Relaxed structures from a DFT study of an O vacancy holding one H in amorphous In-Ga-Zn oxide (In:Ga:Zn = 3:1:1)

They can include metastable forms and reference structures, such as a clean host or a free molecule. Learned potentials proposed many of the starting structures, and made any amorphous part.

A periodic cell (Ga14HIn42O97Zn14, charge +1), relaxed in HSE06:
168
Lattice="13.011 0 0 0 13.011 0 0 0 13.011" pbc="T T T"
Zn 0.907 8.186 0.095
O 5.051 9.758 0.156
O 12.467 9.52 0.442
In 6.362 0.724 0.507
In 1.407 2.926 0.472
O 2.496 4.82 0.81
Ga 3.492 10.615 0.816
In 8.84 11.294 0.847
In 11.184 3.339 0.855
Zn 6.542 8.678 0.894
O 12.934 0.276 1.043
In 7.572 3.564 1.055
O 6.091 5.178 1.223
In 0.354 11.293 1.221
O 5.722 2.48 1.263
In 4.273 3.839 1.297
Zn 10.935 8.754 1.353
O 10.133 1.591 1.483
O 9.501 4.531 1.526
O 2.324 11.814 1.561
O 4.968 12.477 1.621
O 8.076 9.546 1.686
O 10.719 11.382 1.729
O 7.759 12.821 1.76
O 12.955 3.12 1.886
O 1.104 7.593 1.938
Zn 11.396 0.309 2.134
O 2.748 2.304 2.052
O 3.341 9.527 2.48
In 3.259 0.326 2.624
In 2.091 5.957 2.599
O 5.886 7.807 2.579
Ga 5.768 6.016 2.845
Zn 8.844 1.311 2.888
O 4.043 5.182 3.037
O 7.834 3.127 3.122
O 10.481 8.78 3.207
O 0.082 10.556 3.166
In 6.301 12.31 3.326
Ga 4.802 9.059 3.407
In 1.536 9.035 3.467
In 1.099 2.594 3.633
In 8.193 8.964 3.68
In 9.556 4.439 3.765
In 10.938 10.788 3.76
O 1.421 4.58 3.935
O 11.434 5.373 3.919
O 8.795 6.583 3.944
O 6.048 10.34 3.865
O 11.747 12.854 4.028
O 4.722 0.419 4.152
O 1.687 0.558 4.191
Zn 10.686 7.14 4.168
O 8.91 10.91 4.21
O 7.773 0.417 4.421
O 9.912 2.349 4.419
O 6.129 5.401 4.514
O 1.736 7.216 4.577
In 0.531 11.89 4.895
In 4.368 4.372 5.042
In 7.722 2.402 5.138
In 0.137 5.748 5.075
O 4.373 8.591 5.124
O 3.143 2.672 5.346
O 1.473 10.05 5.366
In 11.257 1.244 5.527
O 0 2.501 5.542
O 7.358 8.446 5.531
Ga 8.364 11.946 5.635
Ga 4.463 1.339 5.672
In 7.619 6.333 5.692
O 8.551 4.329 5.767
O 11.921 7.428 5.772
O 11.776 10.697 5.815
O 5.73 2.711 5.989
In 5.763 9.858 6.054
In 2.995 7.653 6.303
O 6.62 11.799 6.28
In 1.68 1.41 6.427
O 9.862 12.858 6.431
O 3.644 5.599 6.515
In 12.988 9.104 6.503
O 0.217 12.966 6.786
O 3.505 0.427 6.973
O 0.653 5.202 6.986
O 8.979 10.575 6.99
O 8.13 2.158 7.247
O 10.911 4.875 7.216
Ga 10.676 11.157 7.24
Ga 9.482 3.718 7.305
O 8.963 6.977 7.344
O 10.819 2.271 7.45
O 6.551 5.518 7.436
In 12.512 3.573 7.542
O 1.378 8.034 7.546
O 4.031 10.36 7.546
In 11.066 6.847 7.619
In 6.56 3.42 7.903
In 2.431 4.625 7.875
O 4.313 7.597 8.048
In 8.417 8.899 7.961
O 11.265 9.12 7.996
O 1.512 2.737 8.104
O 6.44 9.517 8.059
Zn 6.725 11.523 8.203
Ga 3.585 12.025 8.215
In 9.468 0.85 8.337
Ga 5.023 5.989 8.435
O 4.494 4.14 8.658
Zn 0.096 12.654 8.738
O 10.936 12.09 8.838
O 8.543 4.132 8.927
Ga 4.664 9.204 8.902
In 7.974 6.066 9.12
O 1.99 12.02 9.191
O 7.924 12.72 9.243
O 5.158 12.198 9.254
H 8.403 10.186 9.505
O 12.443 3.768 9.649
O 2.41 5.778 9.607
O 11.946 6.956 9.567
In 1.485 7.684 9.586
O 8.809 7.772 9.827
Ga 11.646 8.822 9.8
Zn 6.305 0.648 9.924
O 6.364 2.579 9.869
O 6.085 6.06 9.983
O 3.038 9.016 10.111
O 0.326 9.378 10.142
O 12.897 0.95 10.162
In 1.4 2.407 10.217
O 9.581 1.746 10.281
O 3.476 1.913 10.273
Ga 4.679 3.267 10.328
Zn 11.382 2.34 10.366
In 9.309 11.512 10.352
O 5.454 9.275 10.604
Zn 8.177 3.052 10.852
O 10.507 9.725 10.919
In 1.833 10.701 10.868
In 12.566 5.378 10.98
Zn 3.467 0.425 11.498
In 5.661 11.098 11.512
O 1.213 3.983 11.625
In 8.62 8.716 11.638
O 5.701 0.152 11.706
O 0.962 6.849 11.655
In 2.695 5.543 11.76
Ga 4.005 8.697 11.776
O 4.518 4.241 11.872
O 3.52 11.593 11.889
O 0.251 11.705 11.932
O 7.909 4.693 12.047
O 7.798 10.663 12.015
In 6.025 5.899 12.072
Zn 11.598 10.736 12.129
Ga 12.992 0.539 12.172
O 1.714 1.325 12.18
O 4.168 6.95 12.241
O 10.07 12.192 12.166
O 11.669 1.949 12.285
O 11.148 4.886 12.38
Zn 9.759 1.102 12.473
O 7.985 1.977 12.663
O 7.348 7.4 12.663
O 2.418 9.416 12.695
In 9.389 5.919 12.943
O 10.065 7.815 12.943
